Relaxed structures from a DFT study of the reaction O-SiMe3* + GaMe3 → O-GaMe2* + SiMe4 (inhibitor's displacement; following O-H* + SiMe3(NMe2) → O-SiMe3* + HNMe2; the grafted Si is bonded to one O of the surface) on α-cristobalite SiO2(101) with 4.9 single silanols per nm²

They can include metastable forms and reference structures, such as a clean host or a free molecule. Learned potentials proposed many of the starting structures, and made any amorphous part.

A slab (C6GaH33O64Si33), relaxed in r2SCAN+rVV10 with the first 40 atoms held:
137
Lattice="12.8567 0 0 -2.0524 12.6918 0 0 0 27.5" pbc="T T F"
H 7.08 2.814 6
H 3.353 5.987 6
H -0.375 9.16 6
H 8.755 12.333 6
H 1.73 0.184 6.474
H 10.859 3.357 6.474
H 7.132 6.53 6.474
H 3.405 9.703 6.474
O 5.86 1.102 7.332
O 2.133 4.275 7.332
O 11.262 7.448 7.332
O 7.535 10.621 7.332
Si 6.589 2.542 7.355
Si 2.862 5.715 7.355
Si -0.866 8.888 7.355
Si 8.264 12.061 7.355
Si 2.254 0.294 7.843
O 9.266 0.518 7.774
Si 11.383 3.467 7.843
O 5.539 3.691 7.774
Si 7.656 6.64 7.843
O 1.812 6.864 7.774
Si 3.929 9.813 7.843
O 10.942 10.037 7.774
O 0 2.816 7.898
O 9.129 5.989 7.898
O 5.402 9.162 7.898
O 1.675 12.335 7.898
Si 5.232 0.017 8.345
O 2.383 1.84 8.29
Si 1.505 3.19 8.345
O 11.512 5.013 8.29
Si 10.634 6.363 8.345
O 7.785 8.186 8.29
Si 6.907 9.536 8.345
O 4.058 11.358 8.29
O 7.806 2.577 8.414
O 4.078 5.75 8.414
O 0.351 8.923 8.414
O 9.48 12.096 8.414
Si 9.109 1.722 8.85
Si 10.775 11.237 8.85
O 10.409 2.678 8.864
Si 5.379 4.894 8.855
O 6.682 5.847 8.863
Si 1.649 8.065 8.853
O 2.953 9.02 8.865
O -0.774 12.188 8.866
O 5.253 0.619 9.848
O 1.526 3.819 9.83
O 10.665 7.01 9.819
O 6.938 10.177 9.822
O 10.523 10.659 10.335
O 8.935 1.158 10.353
O 5.193 4.343 10.363
O 1.451 7.489 10.35
O 9.226 5.315 11.209
O 5.474 8.494 11.211
Si 4.595 0.377 11.302
O 0.121 2.116 11.256
Si 0.872 3.551 11.276
Si 9.993 6.742 11.254
Si 6.267 9.906 11.256
O 1.72 11.676 11.282
O 3.618 1.614 11.649
O -0.162 4.743 11.624
O 8.952 7.925 11.595
O 5.239 11.108 11.592
Si 9.419 1.366 11.885
Si 5.678 4.548 11.897
Si 1.923 7.688 11.887
Si 11.035 10.814 11.861
O -0.356 10.159 11.998
O 10.884 0.748 12.137
O 7.151 3.936 12.127
O 3.401 7.085 12.116
O 9.526 2.925 12.286
O 5.785 6.109 12.304
O 2.028 9.248 12.289
O -1.673 12.369 12.276
O 5.753 0.348 12.44
Si 12.441 1.078 12.391
O 2.037 3.588 12.397
Si 8.698 4.306 12.369
O 11.153 6.758 12.382
Si 4.939 7.483 12.367
O 7.416 9.914 12.39
Si 1.153 10.608 12.365
Si -0.391 5.888 12.749
Si 5.069 12.236 12.737
O 8.348 0.582 12.807
Si 3.371 2.756 12.771
O 4.638 3.756 12.847
O 0.885 6.88 12.831
Si 8.728 9.039 12.754
O 10.008 10.024 12.829
O 8.916 5.031 13.815
O 5.117 8.231 13.809
O 1.266 11.277 13.818
O -0.177 1.75 13.856
H 0.731 1.718 14.187
O 3.02 2.088 14.213
H 9.807 4.964 14.185
O -0.749 5.197 14.18
H 8.67 7.375 14.249
H 6.003 8.206 14.195
O 8.39 8.295 14.16
H 4.815 10.532 14.186
O 4.992 11.485 14.196
H -0.345 4.347 14.381
H 8.108 11.974 14.352
H 3.622 1.428 14.57
H -1.299 9.998 15.11
H 7.244 1.559 15.218
H 1.322 8.432 15.157
Si 1.001 10.871 15.415
H -1.325 11.733 15.402
C 8.021 11.735 15.414
H 2.863 9.225 15.491
H 8.357 10.706 15.563
C 1.799 9.223 15.741
C -0.835 10.799 15.691
H 8.716 12.393 15.944
Ga 6.18 12.023 16.069
H 2.801 12.444 16.059
C 7.546 1.18 16.2
H 3.254 0.455 16.406
C 1.791 12.226 16.418
H 8.324 1.854 16.566
H 5.492 9.595 16.627
H -1.071 10.618 16.743
H 1.712 8.952 16.796
H 6.688 1.266 16.87
C 5.342 10.567 17.105
H 4.27 10.713 17.251
H 1.881 11.93 17.465
H 5.801 10.501 18.096

A slab (C6GaH33O64Si33), relaxed in r2SCAN+rVV10 with the first 40 atoms held:
137
Lattice="12.8567 0 0 -2.0524 12.6918 0 0 0 27.5" pbc="T T F"
H 7.08 2.814 6
H 3.353 5.987 6
H -0.375 9.16 6
H 8.755 12.333 6
H 1.73 0.184 6.474
H 10.859 3.357 6.474
H 7.132 6.53 6.474
H 3.405 9.703 6.474
O 5.86 1.102 7.332
O 2.133 4.275 7.332
O 11.262 7.448 7.332
O 7.535 10.621 7.332
Si 6.589 2.542 7.355
Si 2.862 5.715 7.355
Si -0.866 8.888 7.355
Si 8.264 12.061 7.355
Si 2.254 0.294 7.843
O 9.266 0.518 7.774
Si 11.383 3.467 7.843
O 5.539 3.691 7.774
Si 7.656 6.64 7.843
O 1.812 6.864 7.774
Si 3.929 9.813 7.843
O 10.942 10.037 7.774
O 0 2.816 7.898
O 9.129 5.989 7.898
O 5.402 9.162 7.898
O 1.675 12.335 7.898
Si 5.232 0.017 8.345
O 2.383 1.84 8.29
Si 1.505 3.19 8.345
O 11.512 5.013 8.29
Si 10.634 6.363 8.345
O 7.785 8.186 8.29
Si 6.907 9.536 8.345
O 4.058 11.358 8.29
O 7.806 2.577 8.414
O 4.078 5.75 8.414
O 0.351 8.923 8.414
O 9.48 12.096 8.414
Si 9.105 1.723 8.836
O 10.41 2.672 8.866
Si 5.382 4.895 8.85
O 6.681 5.852 8.862
Si 1.65 8.064 8.854
O 2.952 9.02 8.864
Si 10.774 11.237 8.852
O -0.774 12.186 8.867
O 1.546 3.785 9.847
O 10.682 7.015 9.818
O 6.941 10.186 9.82
O 5.235 0.598 9.859
O 8.87 1.141 10.316
O 1.464 7.475 10.347
O 10.517 10.672 10.342
O 5.227 4.326 10.352
O 9.302 5.285 11.207
O 5.512 8.482 11.199
Si 4.611 0.37 11.335
O 0.18 2.089 11.321
Si 0.937 3.519 11.317
Si 10.047 6.72 11.265
Si 6.294 9.895 11.262
O 1.74 11.669 11.355
O -0.108 4.707 11.649
O 8.994 7.885 11.632
O 5.259 11.075 11.641
O 3.653 1.614 11.702
Si 9.437 1.324 11.813
O 10.885 0.631 11.935
Si 5.75 4.539 11.871
Si 1.964 7.661 11.878
Si 11.05 10.807 11.863
O -0.344 10.143 11.961
O 7.222 3.913 12.095
O 3.449 7.063 12.081
O 9.604 2.874 12.229
Si 8.774 4.255 12.347
O 5.864 6.104 12.257
Si 4.987 7.456 12.346
O 2.048 9.219 12.285
O -1.679 12.348 12.336
O 5.791 0.334 12.449
Si 12.391 1.039 12.369
O 2.096 3.556 12.443
O 11.217 6.738 12.382
O 7.458 9.897 12.382
Si 1.158 10.568 12.394
Si 5.109 12.238 12.748
O 8.385 0.583 12.783
Si 3.455 2.764 12.834
O 4.716 3.779 12.838
Si -0.334 5.86 12.763
O 0.951 6.837 12.834
Si 8.76 9.02 12.763
O 10.039 10.004 12.846
O 12.43 1.773 13.818
O 9 4.931 13.814
O 5.16 8.173 13.802
O 1.215 11.15 13.885
H 9.909 4.909 14.146
O -0.706 5.178 14.195
H 6.053 8.153 14.172
O 8.399 8.32 14.187
O 3.273 2.161 14.321
H 8.744 7.434 14.346
O 5.127 11.574 14.253
H -0.274 4.341 14.401
H 4.864 10.652 14.362
H 11.922 1.362 14.53
H -0.87 8.915 14.53
H 4.084 1.986 14.814
H 6.611 2.065 14.897
H 8.082 12.483 14.875
H 9.752 1.527 15.006
H 0.675 8.311 15.14
H -1.709 11.766 15.075
C -0.119 9.04 15.315
Si 0.537 10.784 15.365
H 1.535 0.324 15.464
C 9.727 0.568 15.529
H 5.499 0.824 15.532
C 6.407 1.4 15.741
C -0.836 11.995 15.691
Ga 7.866 0.091 16.042
H -0.595 8.789 16.267
H 10.354 0.628 16.424
H 2.722 10.256 16.375
H 6.227 2.017 16.624
C 1.897 10.928 16.622
H 2.297 11.942 16.678
H -1.148 11.953 16.737
H 6.054 10.4 16.963
C 5.631 11.33 17.354
H 1.539 10.657 17.618
H 4.6 11.14 17.651
H 6.198 11.575 18.257

A slab (C6GaH33O64Si33), relaxed in r2SCAN+rVV10 with the first 40 atoms held:
137
Lattice="12.8567 0 0 -2.0524 12.6918 0 0 0 27.5" pbc="T T F"
H 7.08 2.814 6
H 3.353 5.987 6
H -0.375 9.16 6
H 8.755 12.333 6
H 1.73 0.184 6.474
H 10.859 3.357 6.474
H 7.132 6.53 6.474
H 3.405 9.703 6.474
O 5.86 1.102 7.332
O 2.133 4.275 7.332
O 11.262 7.448 7.332
O 7.535 10.621 7.332
Si 6.589 2.542 7.355
Si 2.862 5.715 7.355
Si -0.866 8.888 7.355
Si 8.264 12.061 7.355
Si 2.254 0.294 7.843
O 9.266 0.518 7.774
Si 11.383 3.467 7.843
O 5.539 3.691 7.774
Si 7.656 6.64 7.843
O 1.812 6.864 7.774
Si 3.929 9.813 7.843
O 10.942 10.037 7.774
O 0 2.816 7.898
O 9.129 5.989 7.898
O 5.402 9.162 7.898
O 1.675 12.335 7.898
Si 5.232 0.017 8.345
O 2.383 1.84 8.29
Si 1.505 3.19 8.345
O 11.512 5.013 8.29
Si 10.634 6.363 8.345
O 7.785 8.186 8.29
Si 6.907 9.536 8.345
O 4.058 11.358 8.29
O 7.806 2.577 8.414
O 4.078 5.75 8.414
O 0.351 8.923 8.414
O 9.48 12.096 8.414
Si 1.645 8.064 8.849
Si 10.776 11.238 8.847
Si 9.109 1.721 8.851
O 10.409 2.677 8.863
Si 5.378 4.895 8.856
O 6.682 5.847 8.864
O 2.953 9.014 8.867
O -0.773 12.189 8.865
O 5.26 0.615 9.85
O 1.54 3.825 9.826
O 10.663 7.01 9.82
O 6.953 10.147 9.836
O 1.403 7.481 10.335
O 10.533 10.664 10.331
O 8.937 1.159 10.355
O 5.188 4.359 10.371
O 0.138 2.104 11.226
O 9.238 5.31 11.213
Si 4.625 0.349 11.311
Si 0.887 3.537 11.268
Si 10.006 6.737 11.262
O 5.482 8.488 11.255
Si 6.309 9.883 11.286
O 1.777 11.634 11.286
O -0.155 4.717 11.624
O 8.971 7.917 11.624
O 5.289 11.096 11.607
O 3.627 1.567 11.67
Si 11.065 10.823 11.849
Si 9.435 1.365 11.883
Si 5.675 4.537 11.907
Si 1.912 7.646 11.86
O 3.388 7.006 12
O -0.329 10.155 11.969
O 10.904 0.746 12.118
O 7.154 3.936 12.114
O 9.534 2.923 12.289
O 2.042 9.197 12.289
O -1.635 12.378 12.265
O 5.789 0.333 12.442
Si 12.461 1.076 12.371
O 2.053 3.561 12.389
Si 8.701 4.302 12.368
O 5.756 6.089 12.368
O 11.176 6.739 12.378
Si 4.895 7.455 12.351
O 7.449 9.875 12.424
Si 1.184 10.57 12.359
Si 5.105 12.223 12.747
O 8.377 0.579 12.817
Si 3.379 2.723 12.777
Si -0.382 5.856 12.753
O 0.902 6.84 12.836
Si 8.787 9.033 12.795
O 10.037 10.057 12.823
O 4.649 3.718 12.851
O -0.164 1.767 13.829
O 8.889 5.024 13.818
O 5.001 8.267 13.767
O 1.286 11.229 13.817
H 0.738 1.719 14.175
O 3.018 2.075 14.225
H 9.782 5.004 14.189
O -0.737 5.156 14.179
H 8.564 7.36 14.246
O 8.65 8.32 14.237
H 4.951 10.494 14.166
O 5.021 11.461 14.201
H -0.395 4.268 14.333
H 8.127 12.032 14.393
H 3.616 1.418 14.594
H 4.937 7.778 14.591
H 1.471 8.394 15.125
H -1.249 9.825 15.083
H 7.144 1.525 15.22
Si 1.006 10.81 15.407
H -1.358 11.561 15.354
H 2.945 9.289 15.524
C 8.027 11.778 15.451
H 8.368 10.75 15.59
C 1.878 9.2 15.74
C -0.828 10.654 15.659
H 8.705 12.436 16.001
Ga 6.173 12.032 16.078
H 2.737 12.442 16.081
C 7.484 1.17 16.198
H 3.16 0.395 16.408
C 1.731 12.188 16.427
H 8.249 1.875 16.534
H 5.571 9.593 16.64
H -1.068 10.474 16.71
H 1.776 8.907 16.788
H 6.642 1.239 16.89
C 5.358 10.558 17.111
H 4.278 10.661 17.223
H 1.82 11.892 17.475
H 5.79 10.514 18.114

A slab (C6GaH33O64Si33), relaxed in r2SCAN+rVV10 with the first 40 atoms held:
137
Lattice="12.8567 0 0 -2.0524 12.6918 0 0 0 27.5" pbc="T T F"
H 7.08 2.814 6
H 3.353 5.987 6
H -0.375 9.16 6
H 8.755 12.333 6
H 1.73 0.184 6.474
H 10.859 3.357 6.474
H 7.132 6.53 6.474
H 3.405 9.703 6.474
O 5.86 1.102 7.332
O 2.133 4.275 7.332
O 11.262 7.448 7.332
O 7.535 10.621 7.332
Si 6.589 2.542 7.355
Si 2.862 5.715 7.355
Si -0.866 8.888 7.355
Si 8.264 12.061 7.355
Si 2.254 0.294 7.843
O 9.266 0.518 7.774
Si 11.383 3.467 7.843
O 5.539 3.691 7.774
Si 7.656 6.64 7.843
O 1.812 6.864 7.774
Si 3.929 9.813 7.843
O 10.942 10.037 7.774
O 0 2.816 7.898
O 9.129 5.989 7.898
O 5.402 9.162 7.898
O 1.675 12.335 7.898
Si 5.232 0.017 8.345
O 2.383 1.84 8.29
Si 1.505 3.19 8.345
O 11.512 5.013 8.29
Si 10.634 6.363 8.345
O 7.785 8.186 8.29
Si 6.907 9.536 8.345
O 4.058 11.358 8.29
O 7.806 2.577 8.414
O 4.078 5.75 8.414
O 0.351 8.923 8.414
O 9.48 12.096 8.414
Si 9.109 1.722 8.846
Si 5.374 4.891 8.849
Si 1.653 8.066 8.849
Si 10.775 11.235 8.846
O 10.41 2.677 8.864
O 6.679 5.843 8.864
O 2.952 9.025 8.862
O -0.778 12.191 8.866
O 5.269 0.646 9.834
O 1.508 3.813 9.835
O 10.683 7 9.826
O 6.92 10.175 9.829
O 8.949 1.149 10.346
O 5.147 4.296 10.332
O 1.493 7.477 10.342
O 10.535 10.632 10.323
O 9.203 5.37 11.237
O 1.733 11.716 11.248
Si 4.612 0.411 11.289
Si 0.899 3.616 11.312
Si 10.021 6.764 11.274
O 5.524 8.532 11.31
Si 6.298 9.952 11.301
O 0.137 2.186 11.378
O 3.619 1.641 11.629
O 9.01 7.978 11.599
O -0.109 4.823 11.661
O 5.303 11.17 11.663
Si 5.703 4.5 11.838
Si 11.091 10.804 11.83
Si 9.438 1.389 11.868
Si 2.003 7.72 11.86
O 7.169 3.843 11.973
O -0.298 10.155 11.954
O 10.898 0.739 12.126
O 3.46 7.08 12.116
O 9.578 2.954 12.237
O 5.849 6.065 12.19
O 2.121 9.29 12.206
O -1.622 12.376 12.188
Si 8.68 4.295 12.327
Si 1.211 10.619 12.32
O 5.756 0.391 12.434
Si 12.452 1.044 12.38
O 2.094 3.658 12.4
O 11.171 6.764 12.413
Si 5.01 7.434 12.393
O 7.489 9.978 12.399
O 8.372 0.654 12.825
Si 3.399 2.775 12.763
Si -0.326 5.976 12.786
O 0.937 6.985 12.828
Si 8.786 9.085 12.761
O 10.08 10.056 12.845
Si 5.076 12.308 12.799
O 4.692 3.739 12.851
O 8.801 5.006 13.784
O 1.305 11.271 13.782
O -0.199 1.54 13.943
O 5.206 7.995 13.899
H 0.721 1.665 14.228
O 3.007 2.096 14.192
H 6.113 8.081 14.216
O 8.445 8.348 14.171
O -0.558 5.348 14.263
H 8.804 7.462 14.302
O 4.887 11.689 14.283
H 8.09 12.083 14.38
H 3.56 1.384 14.528
H 9.158 4.462 14.501
H 0.208 5.006 14.728
H 5.686 11.406 14.736
H 9.3 2.441 15.008
H 10.739 3.515 15.066
H 1.895 8.432 15.091
H -0.911 9.543 15.148
H 3.307 9.476 15.263
Si 1.215 10.79 15.375
H -1.212 11.254 15.448
H 9.266 11.256 15.417
C 8.559 12.085 15.367
C 10.19 2.72 15.578
C 2.292 9.299 15.625
C -0.573 10.41 15.723
Ga 11.395 1.16 15.774
H 2.79 12.581 15.992
H 7.777 11.896 16.111
H 3.166 0.387 16.355
C 1.82 12.244 16.369
H 9.877 3.09 16.557
H 0.697 2.223 16.725
H 2.348 9.034 16.684
H -0.748 10.195 16.78
H 0.74 0.468 16.959
C 0.092 1.346 16.975
H 1.957 11.973 17.418
H 12.611 1.481 18.005

A slab (C3H24O64Si33), relaxed in r2SCAN+rVV10 with the first 40 atoms held:
124
Lattice="12.8567 0 0 -2.0524 12.6918 0 0 0 27.5" pbc="T T F"
H 7.08 2.814 6
H 3.353 5.987 6
H -0.375 9.16 6
H 8.755 12.333 6
H 1.73 0.184 6.474
H 10.859 3.357 6.474
H 7.132 6.53 6.474
H 3.405 9.703 6.474
O 5.86 1.102 7.332
O 2.133 4.275 7.332
O 11.262 7.448 7.332
O 7.535 10.621 7.332
Si 6.589 2.542 7.355
Si 2.862 5.715 7.355
Si -0.866 8.888 7.355
Si 8.264 12.061 7.355
Si 2.254 0.294 7.843
O 9.266 0.518 7.774
Si 11.383 3.467 7.843
O 5.539 3.691 7.774
Si 7.656 6.64 7.843
O 1.812 6.864 7.774
Si 3.929 9.813 7.843
O 10.942 10.037 7.774
O 0 2.816 7.898
O 9.129 5.989 7.898
O 5.402 9.162 7.898
O 1.675 12.335 7.898
Si 5.232 0.017 8.345
O 2.383 1.84 8.29
Si 1.505 3.19 8.345
O 11.512 5.013 8.29
Si 10.634 6.363 8.345
O 7.785 8.186 8.29
Si 6.907 9.536 8.345
O 4.058 11.358 8.29
O 7.806 2.577 8.414
O 4.078 5.75 8.414
O 0.351 8.923 8.414
O 9.48 12.096 8.414
Si 10.774 11.237 8.849
Si 9.107 1.719 8.854
O 10.408 2.677 8.863
Si 5.379 4.894 8.854
O 6.681 5.849 8.863
Si 1.65 8.065 8.854
O 2.952 9.02 8.864
O -0.775 12.188 8.866
O 5.253 0.631 9.839
O 1.525 3.824 9.828
O 10.666 7.013 9.818
O 6.929 10.181 9.821
O 10.523 10.659 10.334
O 8.936 1.148 10.354
O 5.198 4.334 10.36
O 1.462 7.49 10.354
O 9.211 5.336 11.214
O 5.458 8.53 11.231
Si 4.602 0.405 11.298
O 0.101 2.139 11.256
Si 0.865 3.568 11.273
Si 9.988 6.756 11.252
Si 6.257 9.941 11.263
O 1.728 11.702 11.29
O 3.61 1.64 11.622
O -0.161 4.768 11.614
O 8.957 7.951 11.586
O 5.251 11.154 11.605
Si 9.407 1.365 11.891
Si 5.676 4.556 11.893
Si 1.926 7.704 11.891
Si 11.039 10.832 11.856
O -0.351 10.181 11.995
O 7.147 3.948 12.147
O 3.401 7.103 12.145
O 10.876 0.752 12.153
O 9.525 2.933 12.258
O 5.786 6.123 12.27
O 2.026 9.265 12.282
O -1.671 12.39 12.258
O 5.759 0.411 12.428
Si 12.432 1.092 12.387
O 2.026 3.601 12.4
Si 8.698 4.312 12.368
O 11.147 6.774 12.382
Si 4.944 7.496 12.376
O 7.419 9.939 12.388
Si 1.16 10.629 12.364
Si -0.394 5.907 12.744
Si 8.73 9.064 12.743
O 8.343 0.602 12.833
Si 3.365 2.767 12.757
O 4.625 3.776 12.843
O 0.879 6.9 12.834
O 10.009 10.051 12.833
Si 5.048 12.259 12.778
O 8.941 5.018 13.82
O 5.157 8.202 13.833
O 1.262 11.291 13.822
O -0.174 1.755 13.856
H 0.743 1.736 14.166
O 3.023 2.075 14.192
H 9.848 4.974 14.154
O -0.759 5.207 14.17
H 6.063 8.189 14.172
O 8.387 8.326 14.153
H 4.916 10.576 14.233
O 4.871 11.538 14.216
H 8.702 7.421 14.267
H -0.347 4.361 14.373
H 3.591 1.357 14.487
H 1.444 8.41 15.131
H -1.191 9.942 15.186
H 2.987 9.235 15.344
Si 1.101 10.846 15.419
H -1.233 11.663 15.563
C 1.947 9.211 15.679
C -0.718 10.725 15.785
H 2.911 12.412 16.013
H 3.376 0.426 16.414
C 1.914 12.197 16.407
H 1.944 8.937 16.737
H -0.898 10.488 16.837
H 2.034 11.897 17.451

A slab (C2GaH21O64Si32), relaxed in r2SCAN+rVV10 with the first 40 atoms held:
120
Lattice="12.8567 0 0 -2.0524 12.6918 0 0 0 27.5" pbc="T T F"
H 7.08 2.814 6
H 3.353 5.987 6
H -0.375 9.16 6
H 8.755 12.333 6
H 1.73 0.184 6.474
H 10.859 3.357 6.474
H 7.132 6.53 6.474
H 3.405 9.703 6.474
O 5.86 1.102 7.332
O 2.133 4.275 7.332
O 11.262 7.448 7.332
O 7.535 10.621 7.332
Si 6.589 2.542 7.355
Si 2.862 5.715 7.355
Si -0.866 8.888 7.355
Si 8.264 12.061 7.355
Si 2.254 0.294 7.843
O 9.266 0.518 7.774
Si 11.383 3.467 7.843
O 5.539 3.691 7.774
Si 7.656 6.64 7.843
O 1.812 6.864 7.774
Si 3.929 9.813 7.843
O 10.942 10.037 7.774
O 0 2.816 7.898
O 9.129 5.989 7.898
O 5.402 9.162 7.898
O 1.675 12.335 7.898
Si 5.232 0.017 8.345
O 2.383 1.84 8.29
Si 1.505 3.19 8.345
O 11.512 5.013 8.29
Si 10.634 6.363 8.345
O 7.785 8.186 8.29
Si 6.907 9.536 8.345
O 4.058 11.358 8.29
O 7.806 2.577 8.414
O 4.078 5.75 8.414
O 0.351 8.923 8.414
O 9.48 12.096 8.414
Si 9.105 1.718 8.855
O 10.407 2.674 8.865
Si 5.377 4.892 8.858
O 6.681 5.846 8.864
Si 1.651 8.068 8.858
O 2.957 9.018 8.862
Si 10.78 11.238 8.855
O -0.777 12.196 8.862
O 5.258 0.656 9.823
O 1.513 3.835 9.821
O 10.642 6.996 9.828
O 6.946 10.181 9.818
O 8.909 1.147 10.358
O 5.18 4.338 10.365
O 1.459 7.531 10.371
O 10.584 10.665 10.352
Si 4.547 0.409 11.247
O 0.021 2.2 11.241
O 5.465 8.503 11.2
Si 6.248 9.922 11.238
O 1.703 11.695 11.21
Si 0.825 3.607 11.257
O 9.169 5.348 11.256
Si 9.959 6.765 11.266
O 5.213 11.128 11.539
O 3.553 1.643 11.554
O -0.176 4.832 11.582
O 8.944 7.981 11.588
Si 9.358 1.355 11.902
Si 5.618 4.54 11.914
Si 1.898 7.766 11.917
Si 11.049 10.888 11.891
O 10.831 0.768 12.174
O 7.093 3.95 12.18
O 3.374 7.161 12.179
O -0.343 10.287 12.158
O -1.707 12.461 12.247
O 9.444 2.918 12.288
O 5.718 6.105 12.308
O 2.011 9.32 12.324
O 5.716 0.423 12.381
Si 12.383 1.149 12.383
O 1.986 3.62 12.383
Si 8.645 4.315 12.4
O 11.112 6.793 12.4
Si 4.928 7.508 12.373
O 7.384 9.959 12.388
Si 1.197 10.725 12.433
Si 3.295 2.733 12.726
Si -0.411 5.941 12.743
Si 8.716 9.104 12.737
Si 4.98 12.242 12.683
O 8.303 0.533 12.829
O 4.565 3.733 12.844
O 0.846 6.951 12.842
O 9.977 10.108 12.828
O -0.222 1.831 13.842
O 5.204 8.267 13.798
O 1.467 11.5 13.802
O 8.893 5.002 13.858
O 2.919 1.953 14.103
H 6.108 8.19 14.14
H 4.954 10.481 14.091
O 4.644 11.403 14.079
H 3.228 1.039 14.183
H 0.694 1.795 14.157
H 9.803 4.964 14.185
O -0.755 5.198 14.151
O 8.359 8.378 14.152
H -0.375 4.326 14.303
H 8.745 7.512 14.321
H 2.912 8.835 15.055
Ga 2.717 11.375 15.193
H 5.344 1.172 15.329
C 2.842 9.558 15.868
C 4.995 0.421 16.04
H 1.945 9.329 16.447
H 4.069 0.788 16.485
H 3.707 9.426 16.52
H 5.74 0.339 16.833

A slab (C2GaH21O64Si32), relaxed in r2SCAN+rVV10 with the first 40 atoms held:
120
Lattice="12.8567 0 0 -2.0524 12.6918 0 0 0 27.5" pbc="T T F"
H 7.08 2.814 6
H 3.353 5.987 6
H -0.375 9.16 6
H 8.755 12.333 6
H 1.73 0.184 6.474
H 10.859 3.357 6.474
H 7.132 6.53 6.474
H 3.405 9.703 6.474
O 5.86 1.102 7.332
O 2.133 4.275 7.332
O 11.262 7.448 7.332
O 7.535 10.621 7.332
Si 6.589 2.542 7.355
Si 2.862 5.715 7.355
Si -0.866 8.888 7.355
Si 8.264 12.061 7.355
Si 2.254 0.294 7.843
O 9.266 0.518 7.774
Si 11.383 3.467 7.843
O 5.539 3.691 7.774
Si 7.656 6.64 7.843
O 1.812 6.864 7.774
Si 3.929 9.813 7.843
O 10.942 10.037 7.774
O 0 2.816 7.898
O 9.129 5.989 7.898
O 5.402 9.162 7.898
O 1.675 12.335 7.898
Si 5.232 0.017 8.345
O 2.383 1.84 8.29
Si 1.505 3.19 8.345
O 11.512 5.013 8.29
Si 10.634 6.363 8.345
O 7.785 8.186 8.29
Si 6.907 9.536 8.345
O 4.058 11.358 8.29
O 7.806 2.577 8.414
O 4.078 5.75 8.414
O 0.351 8.923 8.414
O 9.48 12.096 8.414
Si 9.104 1.718 8.856
O 10.407 2.674 8.865
Si 5.377 4.892 8.858
O 6.681 5.846 8.864
Si 1.651 8.068 8.858
O 2.957 9.018 8.862
Si 10.78 11.238 8.854
O -0.777 12.195 8.862
O 5.261 0.657 9.822
O 1.512 3.834 9.822
O 10.641 6.995 9.828
O 6.946 10.182 9.818
O 8.909 1.147 10.358
O 5.179 4.338 10.365
O 1.461 7.532 10.372
O 10.582 10.664 10.351
Si 4.547 0.41 11.245
O 0.017 2.202 11.244
O 5.467 8.503 11.2
Si 6.247 9.923 11.237
O 1.7 11.698 11.205
Si 0.825 3.608 11.259
O 9.169 5.348 11.258
Si 9.959 6.765 11.267
O 3.554 1.645 11.549
O 5.211 11.128 11.537
O -0.172 4.836 11.584
O 8.944 7.982 11.589
Si 9.356 1.354 11.903
Si 5.616 4.54 11.914
Si 1.899 7.77 11.917
Si 11.047 10.888 11.889
O 10.83 0.768 12.178
O 7.092 3.951 12.18
O 3.374 7.167 12.184
O -0.345 10.287 12.155
O -1.708 12.461 12.243
O 9.442 2.917 12.289
O 5.716 6.105 12.309
O 2.011 9.325 12.321
O 5.713 0.421 12.381
Si 12.382 1.15 12.385
O 1.985 3.617 12.385
Si 8.643 4.315 12.402
O 11.112 6.795 12.401
Si 4.93 7.511 12.375
O 7.383 9.962 12.386
Si 1.194 10.728 12.429
Si 3.296 2.73 12.725
Si -0.41 5.945 12.744
Si 8.715 9.106 12.736
Si 4.977 12.24 12.683
O 8.3 0.531 12.829
O 4.563 3.733 12.845
O 0.846 6.957 12.843
O 9.977 10.109 12.828
O -0.219 1.826 13.845
O 5.211 8.271 13.799
O 1.463 11.508 13.795
O 8.89 5.001 13.86
O 2.925 1.942 14.099
H 6.117 8.195 14.135
H 4.953 10.476 14.086
O 4.642 11.398 14.076
H 3.218 1.021 14.163
H 0.698 1.792 14.155
H 9.8 4.963 14.187
O -0.754 5.205 14.154
O 8.352 8.382 14.151
H -0.362 4.34 14.315
H 8.744 7.52 14.328
H 2.822 8.819 15.012
Ga 2.708 11.359 15.19
H 5.337 1.151 15.341
C 2.818 9.53 15.837
C 4.99 0.397 16.05
H 3.711 9.362 16.441
H 4.063 0.762 16.496
H 1.947 9.32 16.461
H 5.735 0.312 16.842
